Relaxed point defects in CaHfN2 (R-3m)

Each is one defect in a periodic cell, named by the atoms that it adds and removes. Nearby atoms may have rearranged, and its site needn't be the most stable one. Unless it was free, the lattice is the bulk crystal's, which may come from another functional.

One N vacancy (Ca18Hf18N35), relaxed in r2SCAN:
71
Lattice="-3.2792 -7.5729 5.5819 -4.9188 6.6263 -11.1639 -1.6396 4.7331 -22.3278" pbc="T T T"
Ca -8.189 6.628 -27.924
Ca -6.555 9.431 -27.879
N -8.211 4.727 -26.285
N -6.556 7.579 -26.313
Hf -8.112 2.787 -25.181
Hf -6.572 5.676 -25.114
Hf -4.916 8.514 -25.115
N -6.563 3.781 -23.931
N -4.919 6.624 -23.927
Ca -6.563 1.894 -22.337
Ca -4.923 4.74 -22.342
Ca -8.167 4.753 -22.297
Ca -6.555 7.574 -22.324
N -6.553 0.002 -20.726
N -8.193 2.847 -20.729
N -4.901 2.849 -20.729
N -6.56 5.678 -20.73
N -3.264 5.672 -20.7
Hf -3.363 3.732 -19.6
Hf -4.929 0.918 -19.533
Hf -6.588 3.788 -19.527
Hf -4.902 6.61 -19.529
N -4.919 -0.941 -18.343
N -6.566 1.891 -18.346
N -3.28 1.902 -18.348
N -4.913 4.729 -18.349
Ca -6.571 0.006 -16.759
Ca -4.914 2.846 -16.755
Ca -4.917 -2.837 -16.729
Ca -3.31 5.699 -16.714
N -4.916 0.931 -15.148
N -8.2 0.954 -15.145
N -6.561 3.786 -15.145
N -3.274 3.787 -15.148
N -4.914 6.625 -15.147
Hf -4.918 -0.846 -14.016
Hf -6.576 1.917 -13.951
Hf -3.261 1.917 -13.944
Hf -4.911 4.739 -13.948
N -6.549 -0.009 -12.77
N -3.287 -0.004 -12.769
N -4.917 2.845 -12.766
N -1.647 2.835 -12.762
Ca -4.918 0.941 -11.167
Ca -6.554 3.774 -11.174
Ca -3.28 3.777 -11.176
N -4.917 -0.948 -9.564
N -6.558 1.895 -9.563
N -3.274 1.893 -9.56
N -4.918 4.755 -9.535
Hf -4.921 -2.83 -8.375
Hf -6.555 0.006 -8.369
Hf -3.278 0.01 -8.374
Hf -4.918 2.849 -8.368
Hf -1.629 2.804 -8.367
N -6.559 -1.894 -7.179
N -3.277 -1.898 -7.179
N -4.919 0.947 -7.18
N -1.64 0.95 -7.182
N -3.276 3.798 -7.186
Ca -3.281 -3.788 -5.583
Ca -4.909 -0.938 -5.597
Ca -1.642 -0.946 -5.581
Ca -3.275 1.89 -5.577
N -4.931 -2.826 -3.984
N -3.273 0 -3.982
Hf -3.253 -1.881 -2.789
Hf -1.645 0.944 -2.792
N -3.269 -3.793 -1.6
N -1.644 -0.947 -1.599
Ca -3.277 -5.678 0.004
